Relaxed point defects in Bi2P4O13 (C2/c)

Each is one defect in a periodic cell, named by the atoms that it adds and removes. Nearby atoms may have rearranged, and its site needn't be the most stable one. Unless it was free, the lattice is the bulk crystal's, which may come from another functional.

Bi in place of one O atom (Bi13O77P24, charge +2, atomic moments summing to 0.7 μB), loosely relaxed in r2SCAN:
114
Lattice="6.0176 -10.3592 0.0093 6.0176 10.3592 0.0093 -3.7715 0 12.7448" pbc="T T T"
Bi 8.125 -3.508 0.712
Bi 2.251 -0.048 0.688
Bi 8.102 3.489 0.747
O 5.772 -2.152 0.838
O 5.743 4.846 0.838
O 8.634 -1.22 1.104
O 2.622 -4.661 1.226
O 2.663 4.628 1.219
O 2.64 -2.24 1.315
O 8.533 1.222 1.276
O 2.648 2.189 1.292
O 4.226 -6.874 1.376
O 4.312 -0.09 1.391
O 4.255 6.902 1.41
O 5.477 -9.114 1.701
P 5.39 -1.065 1.776
P 5.364 5.95 1.76
O 6.592 -6.831 1.911
P 8.162 -0.061 1.964
P 2.174 3.429 2.023
O 6.572 6.953 2.028
P 5.27 -7.668 2.094
P 2.164 -3.478 2.057
O 6.597 -0.1 2.123
O 7.59 -3.517 2.892
O 7.607 3.475 2.918
O 1.39 -0.186 3.021
O 5.074 -1.711 3.195
O 5.073 5.319 3.197
Bi 5.066 9.654 3.208
O 8.741 -0.191 3.381
O 2.556 -3.516 3.504
O 2.539 3.478 3.475
P 4.889 -7.68 4.263
P 7.98 -3.483 4.339
O 3.546 -0.107 4.264
P 1.982 -0.064 4.434
P 7.977 3.419 4.368
O 3.571 6.944 4.372
O 3.561 -6.86 4.472
O 4.695 -9.137 4.637
P 4.754 -1.069 4.615
P 4.781 5.943 4.636
O 5.925 -6.895 5.002
O 5.829 -0.092 5.003
O 5.891 6.891 4.99
O 7.503 -2.246 5.083
O 1.619 1.219 5.128
O 7.498 2.182 5.1
O 7.518 -4.666 5.168
O 7.499 4.621 5.176
O 1.514 -1.223 5.296
O 4.373 -2.157 5.551
Bi 2.046 3.486 5.646
O 4.404 4.835 5.555
Bi 2.023 -3.511 5.684
Bi 7.887 -0.055 5.71
Bi 6.26 -3.511 7.129
Bi 6.267 3.489 7.133
O 3.841 -4.767 7.225
Bi 0.294 -0.023 7.195
O 3.843 2.15 7.217
O 3.81 9.067 7.214
O 0.708 -4.614 7.615
O 6.724 -1.163 7.571
O 6.826 1.236 7.584
O 0.727 2.266 7.627
O 0.806 4.687 7.612
O 2.378 -6.835 7.736
O 0.806 -2.194 7.666
O 2.367 6.994 7.74
O 2.394 0.072 7.775
P 3.483 -5.903 8.127
P 3.487 1.034 8.136
P 3.466 7.932 8.124
O 4.705 -6.871 8.356
P 0.264 -3.4 8.42
O 4.711 0.068 8.384
P 6.297 0.054 8.389
P 0.283 3.492 8.402
O 4.694 6.97 8.359
O 5.716 -3.444 9.275
O -0.349 0.015 9.317
O 5.703 3.484 9.288
O 3.187 -5.294 9.57
O 3.187 1.654 9.572
O 3.187 8.542 9.57
O 6.727 0.018 9.825
O 0.659 -3.444 9.866
O 0.674 3.488 9.851
P 6.111 -3.398 10.721
P 6.092 3.493 10.738
O 1.67 -6.87 10.786
P 0.078 0.054 10.755
O 1.665 0.067 10.762
O 1.681 6.97 10.782
P 2.892 -5.901 11.014
P 2.888 1.035 11.008
P 2.908 7.933 11.016
O 3.998 -6.832 11.406
O 3.982 0.075 11.371
O 4.008 6.996 11.401
O 5.667 -4.612 11.527
O 5.57 -2.192 11.475
O 5.648 2.268 11.514
O 5.566 4.689 11.524
O -0.351 -1.163 11.573
O -0.452 1.238 11.556
O 2.533 -4.765 11.916
O 2.53 2.151 11.927
O 2.564 9.068 11.927
Bi 0.113 -3.51 12.012
Bi 6.085 -0.018 11.951
Bi 0.11 3.491 12.007

Bi in place of one O atom (Bi13O77P24, charge +4, atomic moments summing to 0.7 μB), loosely relaxed in r2SCAN:
114
Lattice="6.0176 -10.3592 0.0093 6.0176 10.3592 0.0093 -3.7715 0 12.7448" pbc="T T T"
O 5.899 -8.877 0.623
Bi 7.943 3.456 0.629
Bi 8.25 -3.473 0.724
Bi 2.255 0.018 0.752
O 5.859 4.766 0.821
O 5.902 -2.079 0.999
O 8.579 1.256 1.147
O 2.634 -2.27 1.186
O 2.75 2.218 1.344
O 2.582 4.643 1.296
O 4.412 -0.021 1.435
O 4.356 6.792 1.362
O 4.405 -6.91 1.481
O 2.863 -4.698 1.528
O 8.826 -1.198 1.533
P 5.498 -7.951 1.695
P 5.45 5.86 1.762
P 5.467 -0.971 1.893
P 8.244 0.08 2.018
P 2.216 -3.401 2.092
P 2.295 3.416 2.136
O 6.672 6.82 2.056
O 6.65 -7.012 2.26
O 6.717 -0.027 2.331
Bi 5.026 -4.872 2.453
O 7.358 3.277 2.818
O 1.548 -0.02 2.892
O 5.097 -8.849 2.969
O 7.325 -3.781 2.955
O 5.119 5.208 3.172
O 5.069 -1.627 3.29
O 2.662 -3.233 3.517
O 8.852 0.454 3.471
O 2.724 3.498 3.565
P 9.986 1.447 4.046
O 3.412 -7.468 4.102
P 1.917 0.027 4.346
P 7.81 3.306 4.256
O 3.435 6.674 4.265
P 7.863 -3.649 4.382
O 3.51 -0.031 4.427
P 4.723 5.823 4.59
P 4.673 -1.04 4.738
O 7.514 -2.33 5.038
O 7.752 4.636 4.958
O 5.778 6.787 5.016
O 1.518 1.312 5.073
O 1.356 -1.134 5.171
O 5.775 -0.151 5.214
O 7.259 2.215 5.154
O 4.376 -9.482 5.323
O 7.364 -4.801 5.25
O 4.389 4.682 5.52
O 4.256 -2.193 5.587
Bi 1.931 -3.367 5.656
Bi 2.339 3.407 5.774
Bi 7.845 -0.202 5.951
Bi 0.246 0.042 7.114
Bi 6.169 -3.572 7.246
O 3.843 2.183 7.232
Bi 6.348 3.484 7.155
O 3.721 9.063 7.241
O 3.925 -4.766 7.262
O 0.741 2.336 7.531
O 0.724 -4.602 7.575
O 0.76 -2.175 7.562
O 2.427 -6.814 7.735
O 6.725 -1.173 7.69
O 2.389 0.113 7.731
O 6.863 1.234 7.655
O 0.815 4.736 7.765
O 2.329 6.968 7.775
P 3.429 7.904 8.147
P 3.529 -5.894 8.161
P 3.474 1.044 8.151
P 0.252 -3.38 8.344
O 4.684 6.963 8.325
O 4.725 -6.885 8.427
O 4.713 0.103 8.402
P 0.297 3.477 8.437
P 6.287 0.076 8.466
O -0.252 0.139 9.296
O 5.744 3.503 9.314
O 5.653 -3.325 9.372
O 3.211 -5.272 9.592
O 3.198 1.664 9.586
O 3.195 8.518 9.597
O 0.685 -3.384 9.785
O 6.729 0.052 9.891
O 0.716 3.338 9.874
P 0.126 0.105 10.741
O 1.686 -6.8 10.842
P 6.098 -3.357 10.803
O 1.718 0.103 10.845
P 6.114 3.552 10.768
O 1.666 6.968 10.818
P 2.933 -5.867 11.041
P 2.961 1.038 11.036
P 2.893 7.939 11.046
O 4.016 -6.835 11.416
O 4.065 0.099 11.394
O 3.992 6.994 11.447
O -0.323 -1.145 11.488
O 5.571 4.754 11.542
O 5.635 -4.593 11.571
O 5.604 -2.171 11.635
O -0.407 1.263 11.583
O 5.672 2.33 11.567
Bi 0.123 -3.36 11.874
O 2.541 9.085 11.936
O 2.628 -4.724 11.962
Bi 6.223 0.046 11.993
O 2.644 2.187 11.963
Bi 0.101 3.454 11.992

Bi in place of one O atom (Bi13O77P24, charge -2, atomic moments summing to 0.7 μB), loosely relaxed in r2SCAN:
114
Lattice="6.0176 -10.3592 0.0093 6.0176 10.3592 0.0093 -3.7715 0 12.7448" pbc="T T T"
O 5.819 -9.036 0.537
Bi 2.016 0.07 0.687
Bi 8.151 -3.499 0.777
O 5.458 -2.337 0.844
Bi 8.237 3.425 0.752
O 5.667 4.727 0.839
O 4.321 -7.05 1.16
O 2.694 -4.688 1.183
O 2.477 -2.264 1.221
O 8.564 1.149 1.178
O 2.714 2.22 1.209
O 8.67 -1.276 1.347
O 6.445 -0.112 1.256
O 2.571 4.628 1.252
O 4.092 -0.17 1.382
O 4.257 6.819 1.398
P 5.248 -1.071 1.62
P 5.32 -8.117 1.696
P 5.341 5.846 1.763
P 7.92 -0.051 1.861
O 6.576 -7.039 1.957
P 2.154 -3.518 1.994
P 2.114 3.38 2.017
O 6.574 6.78 2.024
O 7.592 -3.538 2.927
O 1.641 0.163 2.888
O 7.743 3.454 2.937
O 5.337 -1.468 3.15
O 5.051 5.228 3.2
O 7.672 0.058 3.317
O 2.606 -3.533 3.425
O 2.554 3.398 3.46
Bi 10.829 0.117 3.814
O 3.666 -0.054 4.252
P 2.091 -0.014 4.318
P 8.001 -3.512 4.373
P 8.103 3.427 4.4
O 3.586 6.848 4.388
O 3.659 -6.968 4.518
P 4.88 -0.992 4.621
P 4.812 5.886 4.639
O 1.594 -1.267 5.006
O 5.925 6.835 4.954
P 4.753 -8.05 5.101
O 5.933 -7.068 5.138
O 7.603 -2.268 5.137
O 7.614 4.662 5.149
O 7.484 -4.698 5.168
O 1.732 1.162 5.214
O 7.529 2.241 5.17
O 5.859 -0.096 5.257
O 4.444 -2.217 5.373
Bi 8.28 0.032 5.52
Bi 2.061 -3.44 5.593
Bi 2.016 3.432 5.645
O 4.47 4.781 5.574
O 4.308 -8.587 6.459
Bi 6.303 -3.38 7.132
Bi 0.224 0.079 7.104
Bi 6.341 3.4 7.11
O 3.875 -4.741 7.242
O 3.909 2.125 7.234
O 3.906 9.047 7.24
O 0.755 -4.615 7.598
O 0.785 -2.183 7.557
O 0.839 4.753 7.64
O 2.426 0.062 7.733
O 6.827 1.276 7.733
O 0.805 2.324 7.718
O 2.422 6.983 7.722
O 2.43 -6.807 7.794
O 6.756 -1.218 7.774
P 3.519 0.999 8.13
P 3.52 7.917 8.127
P 3.524 -5.86 8.164
P 0.321 -3.385 8.365
O 4.734 0.041 8.445
O 4.733 6.945 8.384
O 4.769 -6.768 8.486
P 6.337 0.054 8.465
P 0.346 3.572 8.455
O 5.685 3.55 9.245
O 5.631 -3.462 9.293
O -0.377 0.06 9.267
O 3.181 -5.235 9.597
O 3.17 1.632 9.559
O 3.19 8.52 9.568
O 0.733 -3.367 9.812
O 6.758 0.058 9.917
O 0.764 3.59 9.901
O 1.659 -6.859 10.732
P 6.051 -3.411 10.732
P 0.047 0.045 10.704
O 1.644 0.031 10.738
P 6.081 3.504 10.69
O 1.633 6.937 10.715
P 2.87 -5.889 11.018
P 2.87 1.006 10.993
P 2.853 7.894 10.993
O 3.977 -6.821 11.397
O 3.977 0.071 11.362
O 5.629 2.255 11.424
O 3.941 6.948 11.384
O 5.561 -2.206 11.514
O -0.4 -1.188 11.465
O -0.453 1.244 11.502
O 5.564 4.684 11.494
O 5.634 -4.625 11.55
O 2.49 -4.775 11.935
O 2.488 2.128 11.895
O 2.475 9.013 11.902
Bi 0.081 -3.453 11.979
Bi 6.147 0.035 12.009
Bi 0.104 3.454 12.033

Bi in place of one O atom (Bi13O77P24, charge -4, atomic moments summing to 0.7 μB), loosely relaxed in r2SCAN:
114
Lattice="6.0176 -10.3592 0.0093 6.0176 10.3592 0.0093 -3.7715 0 12.7448" pbc="T T T"
O 5.816 -8.988 0.505
Bi 1.982 0.127 0.694
Bi 8.176 -3.492 0.794
O 5.484 -2.259 0.845
Bi 8.259 3.461 0.765
O 5.676 4.755 0.813
O 4.333 -6.989 1.063
O 2.717 -4.667 1.166
O 8.59 1.18 1.177
O 2.72 2.254 1.193
O 2.499 -2.248 1.29
O 8.622 -1.251 1.345
O 6.439 -0.019 1.32
O 2.679 4.663 1.262
O 4.081 -0.127 1.4
O 4.285 6.849 1.404
P 5.251 -1.006 1.638
P 5.321 -8.051 1.704
O 6.599 -6.892 1.774
P 5.354 5.853 1.761
P 7.936 -0.003 1.884
P 2.178 -3.524 2.019
P 2.111 3.431 1.986
O 6.597 6.763 2.043
O 1.633 0.231 2.88
O 7.696 3.5 2.925
O 7.604 -3.552 2.952
O 5.347 -1.424 3.162
O 5.047 5.204 3.181
O 7.745 0.145 3.341
O 2.631 -3.615 3.443
O 2.483 3.4 3.443
Bi 4.822 9.714 3.964
O 3.689 0.025 4.247
P 2.11 -0.009 4.289
P 7.98 -3.553 4.408
P 8.094 3.459 4.392
O 3.628 -6.903 4.489
O 3.557 6.722 4.451
P 4.882 -0.949 4.641
P 4.82 5.808 4.647
P 4.802 -8.091 4.857
O 1.708 -1.328 4.892
O 5.914 6.776 4.965
O 5.914 -7.011 5.138
O 7.582 4.687 5.149
O 7.413 -4.714 5.197
O 7.606 -2.298 5.17
O 1.675 1.121 5.214
O 7.51 2.272 5.151
O 5.874 -0.096 5.299
O 4.424 -2.188 5.359
Bi 8.451 -0.008 5.518
Bi 2.063 -3.466 5.616
O 4.524 4.675 5.557
Bi 1.936 3.375 5.672
O 4.332 -8.644 6.27
Bi -0.05 -0.004 6.744
Bi 6.293 -3.338 7.134
Bi 6.326 3.329 7.066
O 3.867 -4.73 7.238
O 4.001 2.09 7.248
O 3.852 9.071 7.338
O 0.75 -2.233 7.475
O 0.732 -4.657 7.646
O 2.507 0.013 7.635
O 0.87 2.424 7.669
O 0.811 4.858 7.7
O 2.437 -6.815 7.767
O 6.814 -1.208 7.819
O 6.872 1.29 7.818
O 2.408 6.986 7.774
P 3.528 -5.874 8.138
P 3.547 0.941 8.099
P 3.5 7.914 8.201
O 4.775 -6.78 8.443
P 0.316 -3.389 8.352
P 0.36 3.614 8.439
O 4.718 6.947 8.415
O 4.79 0.031 8.517
P 6.38 0.054 8.519
O 5.68 3.554 9.228
O 5.623 -3.389 9.323
O -0.468 0.024 9.308
O 3.143 1.588 9.528
O 3.193 -5.249 9.578
O 3.18 8.497 9.645
O 0.735 -3.302 9.801
O 0.741 3.604 9.898
O 6.814 0.034 9.972
O 1.656 -6.845 10.719
P 0.001 0.026 10.702
O 1.613 0.007 10.747
P 6.074 3.523 10.668
P 6.029 -3.389 10.764
O 1.616 6.925 10.774
P 2.876 -5.887 11.004
P 2.833 0.994 10.964
P 2.836 7.877 11.066
O 3.976 -6.822 11.392
O 3.954 0.095 11.385
O 5.62 2.273 11.403
O -0.414 -1.191 11.533
O -0.457 1.231 11.545
O 5.56 4.714 11.455
O 3.926 6.934 11.46
O 5.599 -4.616 11.551
O 5.558 -2.195 11.573
O 2.441 2.137 11.846
O 2.507 -4.757 11.907
Bi 0.097 -3.41 11.984
Bi 0.121 3.419 12.027
O 2.458 8.994 11.974
Bi 6.15 0.098 12.058

P in place of one O atom (Bi12O77P25, charge +1), loosely relaxed in r2SCAN:
114
Lattice="6.0176 -10.3592 0.0093 6.0176 10.3592 0.0093 -3.7715 0 12.7448" pbc="T T T"
O 5.979 -8.867 0.348
Bi 2.222 0.013 0.534
Bi 8.168 -3.441 0.791
O 5.802 -2.155 0.802
Bi 8.184 3.434 0.765
O 5.738 4.765 0.842
O 2.719 -4.666 1.203
O 4.328 -0.076 1.221
O 8.653 1.162 1.238
O 4.339 -7.1 1.311
O 2.581 -2.217 1.326
O 8.717 -1.27 1.336
O 2.786 2.192 1.305
O 2.693 4.625 1.294
O 4.299 6.854 1.354
P 5.536 -7.985 1.486
P 5.401 -1.014 1.671
P 5.376 5.893 1.753
O 6.66 -6.967 1.941
P 2.19 -3.498 2.034
O 6.599 -0.038 1.978
P 8.189 -0.041 2.048
O 6.611 6.828 2.03
P 2.239 3.39 2.064
O 7.564 -3.568 2.92
O 7.606 3.448 2.912
P 5.362 -9.511 3.086
O 5.032 -1.609 3.108
O 1.07 0.542 3.104
O 5.025 5.273 3.182
O 2.607 -3.548 3.474
O 8.543 0.066 3.508
O 2.55 3.403 3.532
O 3.335 -0.059 3.992
O 3.641 -7.285 4.206
P 8.079 3.35 4.337
P 7.949 -3.498 4.368
P 1.831 0.075 4.433
O 3.533 6.877 4.425
P 4.61 -0.951 4.488
P 4.745 5.881 4.628
P 4.868 -8.098 4.805
O 5.662 0.018 4.934
O 1.289 -1.213 4.963
O 5.887 6.764 5.01
O 5.909 -7.059 5.105
O 7.467 -2.248 5.079
O 7.443 2.221 5.14
O 7.443 -4.672 5.199
O 7.833 4.607 5.155
O 4.18 -2.013 5.434
O 1.655 1.193 5.417
O 4.377 4.749 5.532
Bi 2.012 -3.469 5.601
Bi 7.842 -0.007 5.642
Bi 2.048 3.529 5.727
O 4.389 -9.02 5.892
Bi 6.316 3.473 7.126
O 3.853 -4.752 7.246
Bi 6.249 -3.473 7.16
Bi 0.208 0.032 7.228
O 3.835 9.052 7.218
O 3.826 2.142 7.26
O 0.749 -4.623 7.597
O 0.778 -2.193 7.616
O 6.669 -1.17 7.596
O 6.782 1.247 7.614
O 0.803 4.71 7.648
O 0.737 2.283 7.735
O 2.363 6.989 7.72
O 2.403 -6.833 7.777
O 2.364 0.069 7.859
P 3.483 7.907 8.105
P 3.492 -5.878 8.158
P 3.463 1.029 8.184
O 4.696 6.919 8.319
O 4.717 -6.831 8.433
P 0.277 -3.406 8.378
O 4.692 0.07 8.448
P 6.275 0.052 8.411
P 0.291 3.528 8.472
O 5.726 -3.424 9.312
O -0.397 0.063 9.331
O 5.703 3.525 9.259
O 3.179 -5.256 9.593
O 3.19 1.672 9.624
O 3.209 8.5 9.561
O 0.655 -3.423 9.833
O 6.746 0.014 9.839
O 0.696 3.563 9.915
O 1.68 -6.88 10.747
P 6.106 3.49 10.704
P 6.114 -3.387 10.762
P 0.066 0.069 10.752
O 1.642 0.098 10.78
O 1.688 6.969 10.817
P 2.879 -5.889 11.026
P 2.936 7.912 11.014
P 2.892 1.042 11.052
O 4 -6.785 11.44
O 3.969 0.068 11.42
O 4.025 6.964 11.398
O 5.583 -2.185 11.525
O -0.377 -1.159 11.542
O 5.639 2.253 11.451
O 5.597 4.673 11.522
O 5.668 -4.606 11.553
O -0.493 1.237 11.57
O 2.469 -4.771 11.931
O 2.621 9.073 11.905
Bi 0.149 -3.538 11.998
Bi 6.131 0.022 11.967
O 2.538 2.151 11.983
Bi 0.123 3.556 12.084

P in place of one O atom (Bi12O77P25, charge +3), loosely relaxed in r2SCAN:
114
Lattice="6.0176 -10.3592 0.0093 6.0176 10.3592 0.0093 -3.7715 0 12.7448" pbc="T T T"
Bi 2.112 -0.041 0.64
O 5.85 -8.995 0.723
Bi 8.105 -3.412 0.697
Bi 8.218 3.453 0.757
O 5.689 -2.133 0.882
O 5.686 4.726 0.868
O 2.62 -2.237 1.231
O 8.653 -1.221 1.225
O 2.768 2.28 1.211
O 4.262 6.856 1.245
O 2.73 -4.675 1.28
O 4.23 -0.023 1.29
O 8.635 1.199 1.288
O 2.49 4.684 1.35
O 4.392 -6.96 1.386
P 5.446 -7.965 1.709
P 5.315 -0.955 1.719
P 5.364 5.942 1.666
O 6.537 0.012 1.94
O 6.599 6.894 1.879
P 2.169 -3.463 2.008
P 8.125 -0.033 2.02
P 2.252 3.404 2.111
O 6.676 -7.178 2.337
O 7.613 -3.307 2.885
O 1.425 -0.01 2.907
O 4.952 -8.79 3.042
O 7.719 3.443 2.959
O 4.959 -1.499 3.187
O 5.07 5.462 3.178
O 2.532 -3.399 3.464
O 8.462 -0.061 3.485
O 2.814 3.372 3.519
P 8.044 -3.358 4.305
P 1.862 -0.035 4.319
O 3.427 0.113 4.409
P 8.049 3.42 4.409
O 3.628 7.152 4.36
P 4.587 -8.414 4.502
O 3.679 -7.156 4.503
P 4.89 6.227 4.538
P 4.66 -0.9 4.617
O 6.023 7.113 4.883
O 7.677 -4.665 5.015
O 5.748 0.037 5.026
O 1.348 1.308 5.058
O 7.467 -2.261 5.18
O 1.419 -1.124 5.244
O 7.46 2.264 5.2
O 7.773 4.691 5.172
O 4.19 -9.564 5.351
P 0.44 2.603 5.406
O 4.292 -2.037 5.516
Bi 2.125 -3.433 5.627
Bi 7.865 -0.011 5.633
O 4.618 5.148 5.565
Bi 2.768 3.946 5.683
O 0.041 2.35 6.985
Bi 6.26 -3.373 7.164
Bi 0.03 -0.336 7.236
Bi 6.386 3.412 7.247
O 3.782 -4.659 7.272
O 3.879 2.284 7.319
O 3.924 8.922 7.257
O 0.934 4.606 7.491
O 0.798 -4.665 7.626
O 6.641 -1.211 7.608
O 2.169 0.432 7.732
O 6.758 1.205 7.669
O 2.402 6.914 7.703
O 2.499 -6.86 7.786
O 0.829 -2.263 7.753
P 3.424 1.115 8.147
P 3.461 -5.78 8.206
O 4.564 0.007 8.182
P 0.25 3.472 8.209
P 3.517 7.799 8.169
P 6.149 0.008 8.392
O 4.728 6.82 8.402
O 4.781 -6.572 8.548
P 0.311 -3.517 8.479
O 5.753 -3.446 9.272
O -0.458 0.012 9.306
O 5.737 3.522 9.34
O 0.83 2.875 9.42
O 3.083 -5.224 9.632
O 3.338 1.61 9.648
O 3.192 8.434 9.573
O 6.462 -0.048 9.847
O 0.69 -3.551 9.917
P 6.106 -3.456 10.74
P 0.048 0.044 10.727
O 1.628 0.102 10.662
O 1.677 -6.9 10.849
P 6.106 3.48 10.797
O 1.678 6.919 10.828
P 2.862 1.017 11.043
P 2.874 -5.902 11.076
P 2.91 7.872 11.051
O 4.005 -6.826 11.395
O 5.669 -4.723 11.443
O 4.012 6.943 11.44
O 5.535 -2.275 11.514
O -0.345 -1.19 11.518
O 3.889 0.036 11.523
O -0.496 1.228 11.519
O 5.632 2.244 11.544
O 5.584 4.663 11.603
O 2.467 2.151 11.932
O 2.572 9.045 11.909
O 2.514 -4.795 12.009
Bi 6.036 -0.041 12.033
Bi 0.133 -3.48 12.093
Bi 0.09 3.374 12.056

P in place of one O atom (Bi12O77P25, charge +5), loosely relaxed in r2SCAN:
114
Lattice="6.0176 -10.3592 0.0093 6.0176 10.3592 0.0093 -3.7715 0 12.7448" pbc="T T T"
Bi 8.166 -3.354 0.629
Bi 2.158 -0.025 0.701
Bi 8.169 3.5 0.687
O 5.648 4.823 0.831
O 5.759 -2.099 0.889
O 2.742 2.272 1.149
O 5.635 -9.012 1.165
O 2.456 -2.263 1.219
O 8.577 1.223 1.227
O 2.744 4.689 1.185
O 2.614 -4.679 1.269
O 8.657 -1.211 1.349
O 4.239 6.956 1.375
O 4.225 -0.1 1.487
O 4.201 -6.879 1.583
O 6.637 -6.749 1.699
P 5.264 5.936 1.746
P 5.406 -7.71 1.825
P 5.371 -1 1.815
P 2.204 3.47 1.912
P 2.085 -3.486 2.037
O 6.558 0.008 2.1
P 8.146 0.025 2.059
O 6.51 6.783 2.191
O 7.424 3.374 2.827
O 7.417 -3.742 2.91
O 1.55 -0.061 2.86
O 4.767 5.256 3.138
O 5.119 -1.671 3.261
O 2.415 3.423 3.412
O 5.468 -7.949 3.492
O 2.542 -3.4 3.481
O 8.606 0.126 3.504
O 3.41 -6.782 4.316
P 7.634 -3.691 4.349
P 1.921 -0.132 4.291
P 7.768 3.451 4.266
O 3.503 -0.185 4.445
P 4.504 5.556 4.636
P 4.633 -7.614 4.729
P 4.765 -1.101 4.691
O 2.923 5.931 4.808
O 6.308 -4.78 4.989
O 7.306 4.672 5.02
O 1.25 -1.265 5.066
O 5.834 -0.127 5.133
O 1.567 1.134 5.091
O 7.389 2.249 5.117
O 5.356 6.673 5.148
O 7.422 -2.486 5.188
O 4.535 4.238 5.392
Bi 1.635 -3.441 5.482
O 4.446 -2.219 5.63
Bi 7.955 0.158 5.581
Bi 2.593 2.964 5.601
O 4.446 -8.694 5.704
P 5.586 -5.791 5.881
O 4.308 -5.278 6.758
O 3.93 1.931 7.106
O 0.589 4.396 7.083
Bi 0.219 -0.204 7.196
Bi 6.231 3.486 7.248
O 3.978 8.988 7.224
Bi 6.279 -2.945 7.375
O 2.492 -6.903 7.456
O 0.747 -2.313 7.545
O 2.491 -0.142 7.639
O 6.867 1.342 7.648
O 1.007 2.107 7.705
O 0.796 -4.712 7.771
O 6.992 -1.019 7.797
O 2.387 7.01 7.757
P 3.661 -6.205 7.984
P 3.53 0.819 8.092
P 3.554 7.892 8.149
O 4.806 -7.237 8.25
P 0.384 3.288 8.344
O 4.83 -0.022 8.381
O 4.708 6.835 8.387
P 0.284 -3.456 8.464
P 6.406 0.205 8.538
O 3.473 -5.308 9.21
O -0.187 -0.068 9.311
O 5.639 -3.276 9.4
O 3.187 1.534 9.448
O 5.643 3.359 9.363
O 0.795 3.875 9.616
O 3.282 8.55 9.565
O 0.692 -3.281 9.884
O 6.775 0.252 9.968
O 1.778 -6.646 10.476
P 6.214 3.565 10.749
P 3.047 -5.782 10.803
P 6.14 -3.305 10.83
O 1.784 0.014 10.847
P 0.19 0.067 10.766
O 1.698 7.06 10.753
P 2.973 1.044 10.975
P 2.955 7.981 11.023
O 4.108 -6.75 11.2
O 4.144 0.207 11.361
O -0.31 1.338 11.407
O 4.024 7.008 11.412
O 5.691 4.775 11.492
O 2.748 -4.561 11.577
O 5.717 -4.554 11.571
O 5.619 -2.132 11.648
O -0.311 -1.104 11.606
O 5.976 2.39 11.682
O 2.612 2.25 11.774
O 2.61 9.127 11.91
Bi 0.112 -3.371 12.046
Bi 0.178 3.538 12.062
Bi 6.204 0.123 12.173

P in place of one O atom (Bi12O77P25, charge -1), loosely relaxed in r2SCAN:
114
Lattice="6.0176 -10.3592 0.0093 6.0176 10.3592 0.0093 -3.7715 0 12.7448" pbc="T T T"
O 5.84 -8.928 0.5
Bi 2.095 0.038 0.705
Bi 8.155 -3.464 0.764
O 5.659 -2.186 0.848
Bi 8.212 3.428 0.779
O 5.7 4.771 0.843
O 4.317 -6.974 1.22
O 2.695 -4.702 1.241
O 2.585 -2.282 1.214
O 8.671 -1.255 1.245
O 8.568 1.162 1.239
O 2.7 2.223 1.225
O 2.655 4.648 1.248
O 4.214 -0.094 1.326
O 4.266 6.858 1.376
P 5.403 -7.976 1.619
P 5.315 -1.019 1.716
P 5.358 5.901 1.75
O 6.523 -0.027 1.847
O 6.595 -6.896 1.866
P 2.168 -3.501 2.013
P 8.108 -0.065 2.009
P 2.144 3.42 1.996
O 6.589 6.853 1.991
O 7.558 -3.475 2.922
O 1.737 -0.092 2.891
O 7.676 3.423 2.941
P 5.04 -9.259 3.211
O 5.082 -1.581 3.192
O 5.065 5.292 3.196
O 2.567 -3.479 3.462
O 8.348 -0.121 3.483
O 2.511 3.419 3.455
P 7.959 -3.498 4.37
P 2.01 -0.06 4.361
P 8 3.427 4.409
O 3.539 6.862 4.388
O 3.6 -0.036 4.487
O 3.543 -6.871 4.597
P 4.769 5.909 4.638
P 4.808 -1.018 4.66
P 4.734 -7.964 4.802
O 5.859 6.867 5.01
O 7.442 -4.703 5.141
O 1.456 -1.253 5.124
O 5.896 -0.083 5.076
O 1.571 1.166 5.146
O 7.458 4.652 5.142
O 5.838 -6.968 5.159
O 7.534 -2.284 5.174
O 7.432 2.223 5.161
O 4.455 -2.181 5.527
Bi 1.971 -3.455 5.621
Bi 1.94 3.431 5.61
O 4.424 4.785 5.551
Bi 8.016 0.032 5.676
O 4.318 -8.912 5.933
Bi 6.267 -3.456 7.12
Bi 0.226 0.047 7.107
Bi 6.254 3.47 7.11
O 3.848 -4.76 7.226
O 3.873 2.132 7.225
O 3.85 9.035 7.222
O 0.714 -4.629 7.613
O 0.781 -2.202 7.608
O 6.813 1.24 7.623
O 0.796 4.702 7.626
O 2.376 -6.822 7.736
O 6.747 -1.188 7.658
O 2.389 0.074 7.733
O 0.741 2.271 7.664
O 2.386 6.966 7.739
P 3.483 -5.894 8.124
P 3.489 1.008 8.124
P 3.483 7.907 8.125
O 4.705 -6.86 8.38
P 0.284 -3.4 8.397
O 4.709 0.034 8.39
P 6.304 0.048 8.421
P 0.283 3.51 8.415
O 4.702 6.942 8.385
O 5.666 -3.421 9.287
O -0.359 0.063 9.26
O 5.676 3.513 9.271
O 3.182 -5.284 9.568
O 3.179 1.624 9.564
O 3.175 8.522 9.565
O 0.693 -3.415 9.841
O 6.715 0.056 9.866
O 0.681 3.518 9.863
O 1.655 -6.863 10.747
P 6.072 -3.403 10.731
P 0.054 0.048 10.704
O 1.65 0.033 10.736
P 6.077 3.508 10.717
O 1.653 6.936 10.748
P 2.876 -5.898 11.01
P 2.869 1.007 11.002
P 2.87 7.906 11.005
O 3.981 -6.827 11.401
O 3.97 0.072 11.392
O 3.97 6.968 11.392
O 5.64 -4.629 11.519
O 5.575 -2.203 11.517
O -0.389 -1.189 11.463
O -0.452 1.239 11.507
O 5.625 2.268 11.471
O 5.564 4.699 11.509
O 2.51 -4.766 11.91
O 2.486 2.13 11.903
O 2.499 9.032 11.908
Bi 0.09 -3.45 12.009
Bi 6.125 0.034 12.019
Bi 0.105 3.464 12.021
